Relaxed structures: Pnnm CaCl2(010) on Pmn21 Cu2CdSiS4(110)

5 cells of CaCl2(010) on 2 of Cu2CdSiS4(110), with [100] along [001]; the film is strained by +0.3% and −4.1% in the plane and +2.1% along its normal. The learned potential PET-MAD placed the film on the substrate, for up to three pairs of terminations. DFT then relaxed up to 6 Å on each side of the interface, with the rest of the substrate held and the rest of the film rigid, and the same atoms of each slab alone.

The interface (30 Ca, 20 Cd, 60 Cl, 40 Cu, 80 S and 20 Si atoms), relaxed in r2SCAN+rVV10:
250
Lattice="6.2235 0 0 0 19.8591 0 0 0 57.6" pbc="T T F"
S 3.618 6.314 6.825
S 3.618 16.244 6.825
S 0.896 8.89 7.318
S 0.896 18.82 7.318
Cd 5.972 6.706 7.457
Cd 5.972 16.635 7.457
Cu 3 8.234 7.784
Cu 3 18.164 7.784
S 3.854 3.045 7.935
S 3.854 12.974 7.935
Si 3.15 4.959 8.418
Si 3.15 14.889 8.418
S 0.994 4.838 8.536
S 0.994 14.768 8.536
Cu 5.929 3.002 8.625
Cu 5.929 12.931 8.625
S 4.173 9.624 9.05
S 4.173 19.554 9.05
Si 0.084 9.465 9.198
Si 0.084 19.395 9.198
S 0.939 1.444 9.589
S 0.939 11.374 9.589
Cu 3.241 1.719 9.659
Cu 3.241 11.649 9.659
S 3.93 5.658 10.323
Cu 6.219 5.879 10.333
S 3.93 15.588 10.323
Cu 6.219 15.808 10.333
Cd 3.143 8.039 10.797
S 0.591 8.066 10.761
S 0.591 17.996 10.761
Cd 3.143 17.969 10.797
Cd 0.011 2.332 11.788
S 3.712 2.282 11.813
S 3.712 12.212 11.813
Cd 0.011 12.261 11.788
Cu 3.109 4.461 12.115
Cu 3.109 14.39 12.115
S 0.84 4.693 12.169
S 0.84 14.623 12.169
Cu 6.221 8.81 12.842
Cu 6.221 18.74 12.842
S 3.952 8.902 13.062
S 3.952 18.831 13.062
Si 3.154 0.931 13.377
Si 3.154 10.861 13.377
S 1.022 0.811 13.518
S 1.022 10.741 13.518
S 4.133 5.447 13.907
S 4.133 15.377 13.907
Si 0.042 5.327 14.049
Si 0.042 15.257 14.049
S 0.84 7.286 14.363
S 0.84 17.216 14.363
Cu 3.109 7.378 14.584
Cu 3.109 17.307 14.584
S 3.952 1.565 15.257
Cu 6.221 1.798 15.311
S 3.952 11.495 15.257
Cu 6.221 11.727 15.311
S 0.595 3.991 15.628
S 0.595 13.921 15.628
Cd 3.13 3.945 15.682
Cd 3.13 13.875 15.682
Cd 0.018 8.098 16.64
Cd 0.018 18.028 16.64
S 3.707 8.053 16.695
S 3.707 17.982 16.695
Cu 3.109 0.317 17.012
Cu 3.109 10.246 17.012
S 0.84 0.549 17.065
S 0.84 10.479 17.065
Cu 6.221 4.666 17.738
Cu 6.221 14.596 17.738
S 3.952 4.758 17.959
S 3.952 14.687 17.959
Si 3.154 6.716 18.274
Si 3.154 16.646 18.274
S 1.022 6.597 18.415
S 1.022 16.526 18.415
S 4.133 1.303 18.804
S 4.133 11.232 18.804
Si 0.042 1.183 18.945
Si 0.042 11.113 18.945
S 0.84 3.142 19.26
S 0.84 13.072 19.26
Cu 3.109 3.233 19.48
Cu 3.109 13.163 19.48
S 3.952 7.35 20.154
Cu 6.221 7.583 20.207
S 3.952 17.28 20.154
Cu 6.221 17.512 20.207
S 0.595 9.776 20.524
S 0.595 19.706 20.524
Cd 3.13 9.73 20.578
Cd 3.13 19.66 20.578
Cd 0.018 3.954 21.537
Cd 0.018 13.884 21.537
S 3.707 3.908 21.591
S 3.707 13.838 21.591
Cu 3.109 6.102 21.908
Cu 3.109 16.031 21.908
S 0.84 6.334 21.962
S 0.84 16.264 21.962
Cu 6.221 0.522 22.635
Cu 6.221 10.451 22.635
S 3.952 0.613 22.855
S 3.952 10.543 22.855
Si 3.154 2.572 23.17
Si 3.154 12.501 23.17
S 1.022 2.452 23.312
S 1.022 12.382 23.312
S 4.133 7.088 23.7
S 4.133 17.018 23.7
Si 0.042 6.968 23.842
Si 0.042 16.898 23.842
S 0.84 8.927 24.156
S 0.84 18.857 24.156
Cu 3.109 9.019 24.377
Cu 3.109 18.948 24.377
S 3.952 3.206 25.05
Cu 6.221 3.439 25.104
S 3.952 13.135 25.05
Cu 6.221 13.368 25.104
S 0.594 5.636 25.44
Cd 3.11 5.562 25.418
S 0.608 15.544 25.398
Cd 3.123 15.505 25.434
Cd 0.048 9.772 26.426
S 3.723 9.759 26.443
S 3.738 19.701 26.432
Cd 0.045 19.768 26.406
Cu 3.091 2.01 26.857
S 0.824 2.285 26.917
Cu 3.092 11.954 26.867
S 0.813 12.17 26.913
Cu 0.083 16.17 27.526
Cu 0.11 6.211 27.644
S 4.027 6.401 27.64
S 4.032 16.356 27.646
Si 3.253 8.356 27.994
S 1.112 18.151 28.038
Si 3.246 18.31 27.992
S 1.108 8.208 28.183
S 4.071 3.039 28.653
S 4.079 12.937 28.692
Cu 2.845 14.797 28.698
Si 6.215 2.925 28.797
Cu 2.816 4.905 28.751
Si 0.018 12.917 28.777
S 0.713 14.832 29.242
S 0.709 4.82 29.393
Cu 6.191 9.596 29.456
Cu 0.013 19.321 29.544
S 4.1 8.914 29.84
S 4.083 18.866 29.855
Cd 2.993 1.227 29.995
Cd 3.013 11.147 30.052
S 0.479 1.52 30.336
S 0.528 11.548 30.379
Cl 1.419 18.201 31.557
Cl 2.68 6.393 31.905
Cl 2.572 14.29 32.199
Cl 3.035 2.186 32.453
Cl 2.922 10.412 32.621
Ca 1.304 4.331 32.766
Ca 1.023 0.409 33.182
Ca 1.339 8.264 33.174
Ca 1.128 12.318 33.193
Ca 1.02 16.195 33.182
Cl 5.888 6.271 33.936
Cl 5.626 14.226 34.034
Cl 5.917 10.203 34.149
Cl 5.972 2.53 34.168
Cl 5.639 18.263 34.158
Cl 2.731 4.398 35.198
Cl 2.639 16.306 35.341
Cl 2.63 0.331 35.374
Cl 2.678 8.277 35.459
Cl 2.592 12.329 35.496
Ca 4.19 2.386 36.296
Ca 4.298 6.313 36.285
Ca 4.219 10.32 36.337
Ca 4.19 14.294 36.363
Ca 4.198 18.258 36.412
Cl 5.692 0.383 37.443
Cl 5.692 4.355 37.443
Cl 5.692 8.326 37.443
Cl 5.692 12.298 37.443
Cl 5.692 16.27 37.443
Cl 2.581 2.368 38.537
Cl 2.581 6.34 38.537
Cl 2.581 10.312 38.537
Cl 2.581 14.284 38.537
Cl 2.581 18.255 38.537
Ca 1.107 0.384 39.64
Ca 1.107 4.355 39.64
Ca 1.107 8.327 39.64
Ca 1.107 12.299 39.64
Ca 1.107 16.271 39.64
Cl 5.853 2.37 40.741
Cl 5.853 6.342 40.741
Cl 5.853 10.314 40.741
Cl 5.853 14.285 40.741
Cl 5.853 18.257 40.741
Cl 2.74 0.385 41.844
Cl 2.74 4.356 41.844
Cl 2.74 8.328 41.844
Cl 2.74 12.3 41.844
Cl 2.74 16.272 41.844
Ca 4.219 2.37 42.944
Ca 4.219 6.342 42.944
Ca 4.219 10.314 42.944
Ca 4.219 14.286 42.944
Ca 4.219 18.258 42.944
Cl 5.692 0.383 44.049
Cl 5.692 4.355 44.049
Cl 5.692 8.326 44.049
Cl 5.692 12.298 44.049
Cl 5.692 16.27 44.049
Cl 2.581 2.368 45.143
Cl 2.581 6.34 45.143
Cl 2.581 10.312 45.143
Cl 2.581 14.284 45.143
Cl 2.581 18.255 45.143
Ca 1.1 0.383 46.237
Ca 1.1 4.355 46.237
Ca 1.1 8.327 46.237
Ca 1.1 12.298 46.237
Ca 1.1 16.27 46.237
Cl 5.759 2.368 47.225
Cl 5.759 6.34 47.225
Cl 5.759 10.312 47.225
Cl 5.759 14.284 47.225
Cl 5.759 18.256 47.225
Cl 2.579 0.376 48.532
Cl 2.579 4.347 48.532
Cl 2.579 8.319 48.532
Cl 2.579 12.291 48.532
Cl 2.579 16.263 48.532
Ca 4.244 2.362 49.468
Ca 4.244 6.334 49.468
Ca 4.244 10.306 49.468
Ca 4.244 14.278 49.468
Ca 4.244 18.25 49.468
Cl 5.325 0.376 50.801
Cl 5.325 4.348 50.801
Cl 5.325 8.32 50.801
Cl 5.325 12.291 50.801
Cl 5.325 16.263 50.801

The strained slab of Pnnm CaCl2(010) alone (30 Ca and 60 Cl atoms), relaxed in r2SCAN+rVV10:
90
Lattice="6.2235 0 0 0 19.8591 0 0 0 33.6" pbc="T T F"
Cl 2.241 2.366 7.308
Cl 2.22 6.338 7.295
Cl 2.225 10.311 7.3
Cl 2.218 14.284 7.293
Cl 2.225 18.256 7.298
Ca 1.144 0.384 8.625
Ca 1.137 4.352 8.621
Ca 1.137 8.325 8.622
Ca 1.137 12.298 8.621
Ca 1.136 16.27 8.62
Cl 5.689 6.336 9.55
Cl 5.692 2.365 9.552
Cl 5.691 10.31 9.551
Cl 5.69 14.282 9.553
Cl 5.691 18.257 9.552
Cl 2.646 0.385 10.872
Cl 2.65 4.359 10.867
Cl 2.65 8.329 10.866
Cl 2.65 12.301 10.866
Cl 2.65 16.273 10.864
Ca 4.217 2.372 11.851
Ca 4.217 6.344 11.852
Ca 4.216 10.315 11.851
Ca 4.216 14.288 11.852
Ca 4.217 18.259 11.851
Cl 5.697 0.386 12.949
Cl 5.697 4.357 12.949
Cl 5.697 8.329 12.949
Cl 5.697 12.301 12.949
Cl 5.697 16.273 12.949
Cl 2.586 2.371 14.043
Cl 2.586 6.343 14.043
Cl 2.586 10.314 14.043
Cl 2.586 14.286 14.043
Cl 2.586 18.258 14.043
Ca 1.112 0.386 15.146
Ca 1.112 4.358 15.146
Ca 1.112 8.33 15.146
Ca 1.112 12.302 15.146
Ca 1.112 16.273 15.146
Cl 5.858 2.373 16.247
Cl 5.858 6.345 16.247
Cl 5.858 10.316 16.247
Cl 5.858 14.288 16.247
Cl 5.858 18.26 16.247
Cl 2.745 0.387 17.35
Cl 2.745 4.359 17.35
Cl 2.745 8.331 17.35
Cl 2.745 12.303 17.35
Cl 2.745 16.275 17.35
Ca 4.224 2.373 18.451
Ca 4.224 6.345 18.451
Ca 4.224 10.317 18.451
Ca 4.224 14.289 18.451
Ca 4.224 18.261 18.451
Cl 5.697 0.386 19.555
Cl 5.697 4.357 19.555
Cl 5.697 8.329 19.555
Cl 5.697 12.301 19.555
Cl 5.697 16.273 19.555
Cl 2.586 2.371 20.649
Cl 2.586 6.343 20.649
Cl 2.586 10.314 20.649
Cl 2.586 14.286 20.649
Cl 2.586 18.258 20.649
Ca 1.105 0.386 21.743
Ca 1.105 4.357 21.743
Ca 1.105 8.329 21.743
Ca 1.105 12.301 21.743
Ca 1.105 16.273 21.743
Cl 5.764 2.371 22.731
Cl 5.764 6.343 22.731
Cl 5.764 10.315 22.731
Cl 5.764 14.287 22.731
Cl 5.764 18.258 22.731
Cl 2.583 0.378 24.038
Cl 2.583 4.35 24.038
Cl 2.583 8.322 24.038
Cl 2.583 12.294 24.038
Cl 2.583 16.265 24.038
Ca 4.249 2.365 24.974
Ca 4.249 6.337 24.974
Ca 4.249 10.309 24.974
Ca 4.249 14.28 24.974
Ca 4.249 18.252 24.974
Cl 5.33 0.379 26.307
Cl 5.33 4.35 26.307
Cl 5.33 8.322 26.307
Cl 5.33 12.294 26.307
Cl 5.33 16.266 26.307
